Relaxed structures from a DFT study of F on O's site next to F on O's site in HfO2 (P21/c)

They can include metastable forms and reference structures, such as a clean host or a free molecule. Learned potentials proposed many of the starting structures, and made any amorphous part.

A periodic cell (F2Hf48O94, charge +2), relaxed in r2SCAN:
144
Lattice="-4.2421 10.3633 -5.2226 4.2421 10.3633 5.2226 11.0983 -5.1817 -5.2226" pbc="T T T"
Hf 7.714 7.604 -8.99
O 6.275 6.414 -7.926
O 6.639 3.892 -7.725
O 6.696 9.078 -7.716
O 8.468 1.746 -7.008
O 3.408 6.889 -7.025
F 8.498 6.904 -6.905
Hf 5.05 2.765 -6.755
Hf -0.012 7.999 -6.742
Hf 5.1 7.99 -6.74
Hf 7.301 0.211 -6.31
Hf 7.221 5.243 -6.335
Hf 2.202 5.396 -6.315
Hf 2.189 10.577 -6.318
Hf 7.316 10.574 -6.307
O 9.034 -0.851 -6.042
O 3.951 4.326 -6.032
O 9.026 4.379 -6.022
O -1.196 9.509 -6.018
O 3.921 9.498 -6.046
O 9.031 9.452 -6.028
O 10.844 -3.837 -5.337
O 5.736 1.348 -5.327
O 10.853 1.332 -5.338
O 0.637 6.519 -5.334
O 5.848 6.513 -5.305
O 10.833 6.522 -5.331
O 0.619 11.696 -5.33
O 5.738 11.704 -5.337
O 10.853 11.686 -5.331
O 6.262 3.868 -5.11
O 1.119 9.035 -5.11
O 6.214 9.045 -5.106
O 8.046 0.866 -4.405
O 2.946 6.057 -4.41
F 8.107 6.075 -4.396
O -2.203 11.232 -4.352
O 2.93 11.231 -4.421
O 8.044 11.208 -4.408
Hf 9.763 15.317 -4.15
Hf 9.759 -0.205 -4.139
Hf 9.893 4.908 -4.113
Hf 4.636 4.965 -4.116
Hf 9.766 10.138 -4.136
Hf -0.462 10.156 -4.128
Hf 4.634 10.164 -4.141
Hf 12.011 2.339 -3.692
Hf 6.878 2.369 -3.682
Hf 1.758 7.568 -3.704
Hf 11.996 7.556 -3.69
Hf 1.772 12.739 -3.709
Hf 6.86 12.733 -3.71
Hf 11.99 12.717 -3.705
Hf 6.798 7.651 -3.638
O 8.628 -1.745 -3.421
O 3.482 3.453 -3.419
O 8.594 3.506 -3.428
O -1.644 8.644 -3.41
O 3.489 8.638 -3.418
O 8.59 8.598 -3.444
O -1.637 13.785 -3.371
O 3.489 13.817 -3.424
O 8.594 13.8 -3.436
O 10.418 1.242 -2.72
O 5.304 1.252 -2.72
O 5.285 6.442 -2.714
O 10.413 6.407 -2.727
O 0.18 6.454 -2.724
O 0.176 11.64 -2.712
O 5.293 11.606 -2.719
O 10.41 11.603 -2.722
O 5.319 16.803 -2.718
O 5.807 -1.26 -2.501
O 0.68 3.934 -2.505
O 5.793 3.927 -2.501
O 10.935 3.905 -2.506
O 0.674 9.12 -2.499
O 5.8 9.093 -2.498
O 10.893 9.093 -2.505
O 0.702 14.302 -2.492
O 5.804 14.284 -2.503
O 2.491 1.726 -1.786
O 7.62 1.728 -1.807
O 12.739 1.707 -1.796
O 2.488 6.913 -1.792
O 7.622 6.872 -1.842
O 12.715 6.918 -1.796
O 2.492 12.102 -1.796
O 7.593 12.081 -1.803
O 2.508 17.289 -1.796
Hf -0.902 2.81 -1.54
Hf 4.217 2.801 -1.518
Hf 9.336 2.811 -1.519
Hf -0.9 7.985 -1.535
Hf 4.198 7.98 -1.504
Hf 9.333 7.978 -1.522
Hf -0.773 13.227 -1.502
Hf 4.229 13.174 -1.522
Hf 1.323 0.211 -1.079
Hf 1.322 5.401 -1.099
Hf 6.435 5.39 -1.078
Hf 11.557 5.396 -1.079
Hf 1.339 10.587 -1.097
Hf 6.426 10.578 -1.067
Hf 1.356 15.789 -1.084
O 3.038 4.304 -0.798
O 8.158 4.31 -0.803
O 13.283 4.319 -0.818
O 3.047 9.508 -0.814
O 8.154 9.484 -0.818
O 3.065 14.692 -0.815
O 4.856 6.508 -0.104
O 9.987 6.52 -0.11
O 4.858 11.699 -0.103
O 0.242 3.845 0.099
O 5.355 3.844 0.118
O 10.475 3.849 0.104
O 0.25 9.013 0.112
O 5.352 9.026 0.113
O 10.476 9.032 0.111
O 0.271 14.215 0.105
O 5.376 14.209 0.109
O 0.244 19.385 0.121
O 2.058 6.013 0.817
O 12.302 6.045 0.812
O 7.184 6.057 0.807
O 2.039 11.206 0.823
O 7.18 11.231 0.808
O 2.076 16.412 0.816
Hf 3.782 4.957 1.09
Hf 8.902 4.968 1.09
Hf 3.781 10.146 1.098
Hf 8.9 10.142 1.088
Hf 3.804 15.329 1.084
Hf 6.004 7.56 1.525
Hf 11.122 7.558 1.525
Hf 5.997 12.733 1.528
O 2.622 8.615 1.794
O 7.727 8.645 1.807
O 2.616 13.814 1.786
O 4.438 6.434 2.502
O 4.423 11.62 2.503
O 4.924 9.112 2.731
Hf 3.361 7.98 3.7

A periodic cell (F2Hf48O94), relaxed in r2SCAN:
144
Lattice="-4.2421 10.3633 -5.2226 4.2421 10.3633 5.2226 11.0983 -5.1817 -5.2226" pbc="T T T"
Hf 7.76 7.52 -8.987
O 6.221 6.458 -7.947
O 6.682 3.965 -7.734
O 6.682 9.096 -7.713
O 8.466 1.77 -6.987
O 3.39 6.909 -7.015
Hf 5.111 2.818 -6.741
Hf -0.035 7.977 -6.743
Hf 5.101 8.009 -6.739
Hf 7.34 5.467 -6.416
Hf 7.312 0.218 -6.303
Hf 2.205 5.401 -6.304
Hf 2.181 10.586 -6.303
Hf 7.321 10.58 -6.313
O 9.086 9.58 -6.093
O 9.032 -0.857 -6.043
O 3.935 4.332 -6.044
O 9.04 4.429 -5.988
O -1.197 9.488 -6.042
O 3.912 9.51 -6.04
F 8.249 7.247 -5.494
O 10.831 -3.867 -5.37
O 5.739 1.331 -5.332
O 10.85 1.344 -5.331
O 0.628 6.517 -5.327
O 5.813 6.505 -5.331
O 10.837 6.485 -5.325
O 0.61 11.707 -5.331
O 5.736 11.705 -5.329
O 10.854 11.706 -5.333
O 6.242 3.83 -5.126
O 1.106 9.032 -5.094
O 6.205 9.056 -5.106
O -2.178 11.221 -4.474
O 8.037 0.828 -4.392
O 2.951 6.055 -4.41
O 2.916 11.231 -4.403
O 8.045 11.216 -4.403
Hf 9.778 15.327 -4.153
Hf 9.781 -0.224 -4.134
Hf 9.855 4.908 -4.083
Hf 4.69 4.968 -4.145
Hf -0.465 10.153 -4.127
Hf 4.641 10.165 -4.134
Hf 9.79 10.158 -4.139
F 7.842 5.662 -3.908
Hf 12.007 2.349 -3.693
Hf 6.888 2.371 -3.709
Hf 1.761 7.558 -3.69
Hf 6.891 7.623 -3.7
Hf 11.977 7.567 -3.707
Hf 1.74 12.75 -3.686
Hf 6.885 12.739 -3.697
Hf 11.993 12.741 -3.705
O 8.687 3.342 -3.466
O 8.613 -1.738 -3.419
O 3.495 3.464 -3.433
O 3.485 8.641 -3.42
O -1.638 8.65 -3.401
O 8.61 8.656 -3.395
O -1.646 13.766 -3.438
O 3.483 13.819 -3.431
O 8.618 13.811 -3.432
O 10.43 1.238 -2.713
O 5.307 1.257 -2.722
O 10.387 6.431 -2.725
O 0.173 6.452 -2.712
O 5.311 6.454 -2.735
O 0.182 11.614 -2.716
O 5.308 11.618 -2.721
O 10.427 11.631 -2.726
O 5.311 16.795 -2.718
O 5.79 -1.261 -2.486
O 0.683 3.934 -2.511
O 5.807 3.929 -2.505
O 10.933 3.929 -2.496
O 0.675 9.109 -2.479
O 5.819 9.102 -2.525
O 10.909 9.11 -2.479
O 0.63 14.257 -2.483
O 5.8 14.29 -2.501
O 2.504 1.73 -1.818
O 7.601 1.744 -1.779
O 12.716 1.757 -1.786
O 2.499 6.911 -1.788
O 12.708 6.92 -1.797
O 7.583 6.989 -1.752
O 2.505 12.093 -1.8
O 7.617 12.108 -1.788
O 2.488 17.251 -1.801
Hf -0.897 2.81 -1.538
Hf 4.226 2.816 -1.531
Hf 9.336 2.788 -1.519
Hf -0.904 8.01 -1.506
Hf 4.229 7.982 -1.527
Hf 9.338 8.006 -1.495
Hf -1.061 13.079 -1.549
Hf 4.226 13.178 -1.527
Hf 1.327 0.213 -1.122
Hf 1.319 5.395 -1.088
Hf 6.451 5.415 -1.103
Hf 11.557 5.406 -1.074
Hf 1.329 10.598 -1.092
Hf 6.448 10.587 -1.088
Hf 1.291 15.723 -1.088
O 8.189 4.345 -0.851
O 3.042 4.309 -0.807
O 13.279 4.323 -0.817
O 3.053 9.505 -0.821
O 8.179 9.53 -0.807
O 3.042 14.68 -0.812
O 4.861 6.507 -0.111
O 9.988 6.522 -0.101
O 4.871 11.704 -0.12
O 10.48 3.848 0.113
O 0.232 3.86 0.088
O 5.365 3.853 0.111
O 0.25 9.017 0.131
O 5.366 9.024 0.095
O 10.475 9.029 0.13
O 5.362 14.218 0.104
O 0.252 19.388 0.1
O 0.249 14.218 0.156
O 2.056 6.013 0.831
O 7.179 6.032 0.809
O 12.298 6.046 0.821
O 2.058 11.225 0.816
O 7.174 11.225 0.815
O 2.06 16.411 0.823
Hf 3.788 4.939 1.103
Hf 8.905 4.964 1.085
Hf 3.788 10.145 1.073
Hf 8.9 10.149 1.1
Hf 3.783 15.335 1.085
Hf 6.002 7.541 1.52
Hf 11.12 7.559 1.537
Hf 6.009 12.747 1.514
O 2.622 8.625 1.786
O 7.727 8.623 1.793
O 2.615 13.812 1.791
O 4.423 6.424 2.499
O 4.433 11.622 2.481
O 4.926 9.1 2.705
Hf 3.358 7.987 3.694

A periodic cell (F2Hf48O94, charge -1, net moment 1 μB), relaxed in r2SCAN:
144
Lattice="-4.2421 10.3633 -5.2226 4.2421 10.3633 5.2226 11.0983 -5.1817 -5.2226" pbc="T T T"
Hf 7.752 7.475 -8.942
O 6.037 6.513 -7.976
O 6.65 3.936 -7.739
O 6.658 9.134 -7.728
O 8.467 1.776 -6.988
O 3.365 6.934 -6.998
Hf 5.109 2.825 -6.73
Hf -0.029 7.973 -6.749
Hf 5.131 7.993 -6.731
Hf 7.389 5.535 -6.566
Hf 7.311 0.219 -6.305
Hf 2.209 5.41 -6.304
Hf 2.198 10.582 -6.304
Hf 7.311 10.583 -6.315
O -1.19 9.476 -6.052
O 9.046 9.531 -6.055
O 9.027 -0.862 -6.046
O 3.93 4.343 -6.047
O 9.037 4.462 -6.004
O 3.924 9.518 -6.031
O 10.844 -3.881 -5.373
O 5.737 1.313 -5.337
O 10.849 1.351 -5.335
O 0.623 6.516 -5.324
O 5.864 6.497 -5.329
O 10.895 6.485 -5.324
F 8.43 7.047 -5.295
O 0.634 11.707 -5.339
O 5.737 11.701 -5.336
O 10.845 11.702 -5.334
O 6.207 3.792 -5.103
O 1.114 9.028 -5.096
O 6.235 9.042 -5.098
O -2.092 11.287 -4.546
O 8.032 0.829 -4.399
O 2.957 6.06 -4.412
O 2.923 11.225 -4.395
O 8.047 11.223 -4.403
Hf 4.714 4.969 -4.157
Hf 9.777 -0.228 -4.133
Hf 9.797 4.943 -4.091
Hf -0.459 10.155 -4.142
Hf 4.65 10.154 -4.137
Hf 9.781 10.153 -4.125
Hf 9.802 15.336 -4.146
Hf 6.883 2.371 -3.717
Hf 11.994 2.362 -3.697
Hf 1.764 7.552 -3.688
Hf 6.903 7.599 -3.68
Hf 11.984 7.561 -3.705
Hf 1.742 12.743 -3.687
Hf 6.893 12.745 -3.696
Hf 11.985 12.747 -3.703
F 7.784 5.611 -3.627
O 8.701 3.319 -3.493
O 8.586 -1.708 -3.412
O 3.495 3.477 -3.435
O 3.481 8.641 -3.413
O -1.646 8.666 -3.401
O 8.596 8.672 -3.364
O -1.665 13.767 -3.401
O 3.485 13.811 -3.435
O 8.607 13.819 -3.428
O 5.311 1.26 -2.726
O 10.429 1.257 -2.718
O 0.168 6.452 -2.711
O 5.306 6.456 -2.732
O 10.376 6.453 -2.73
O 0.183 11.608 -2.717
O 5.308 11.618 -2.725
O 10.425 11.627 -2.725
O 5.304 16.792 -2.72
O 5.782 -1.255 -2.485
O 0.686 3.934 -2.512
O 5.799 3.927 -2.491
O 10.919 3.951 -2.506
O 0.678 9.102 -2.474
O 5.813 9.102 -2.527
O 10.913 9.111 -2.479
O 0.626 14.251 -2.473
O 5.796 14.293 -2.503
O 2.522 1.722 -1.851
O 12.721 1.747 -1.79
O 7.603 1.751 -1.776
O 2.5 6.9 -1.787
O 12.714 6.914 -1.8
O 2.509 12.089 -1.8
O 7.609 12.116 -1.785
O 2.486 17.249 -1.801
O 7.538 7.065 -1.663
Hf -0.887 2.81 -1.529
Hf 4.23 2.818 -1.532
Hf 9.34 2.789 -1.53
Hf -0.907 8.024 -1.502
Hf 4.233 7.975 -1.525
Hf 9.335 8.013 -1.477
Hf -1.055 13.079 -1.523
Hf 4.228 13.177 -1.53
Hf 1.343 0.223 -1.126
Hf 1.311 5.389 -1.079
Hf 6.46 5.418 -1.108
Hf 11.558 5.408 -1.072
Hf 1.337 10.591 -1.087
Hf 6.451 10.587 -1.094
Hf 1.29 15.727 -1.086
O 8.194 4.353 -0.86
O 3.03 4.293 -0.791
O 13.279 4.318 -0.818
O 3.056 9.492 -0.811
O 8.194 9.562 -0.808
O 3.036 14.676 -0.811
O 4.856 6.5 -0.108
O 9.978 6.516 -0.103
O 4.875 11.703 -0.124
O 0.219 3.849 0.085
O 10.478 3.842 0.107
O 5.359 3.854 0.121
O 0.228 9.028 0.135
O 5.374 9.02 0.093
O 10.473 9.023 0.131
O 5.357 14.221 0.102
O 0.274 19.387 0.089
O 0.235 14.217 0.156
O 2.05 6.018 0.833
O 7.168 6.006 0.826
O 12.288 6.046 0.813
O 2.084 11.229 0.82
O 7.173 11.224 0.812
O 2.056 16.412 0.823
Hf 3.773 4.926 1.112
Hf 8.908 4.962 1.084
Hf 3.799 10.142 1.076
Hf 8.903 10.152 1.101
Hf 3.781 15.336 1.086
Hf 6.003 7.531 1.515
Hf 11.132 7.557 1.545
Hf 6.018 12.751 1.507
O 2.619 8.628 1.789
O 7.73 8.611 1.78
O 2.616 13.817 1.795
O 4.421 6.418 2.5
O 4.442 11.625 2.48
O 4.93 9.097 2.698
Hf 3.358 7.992 3.695
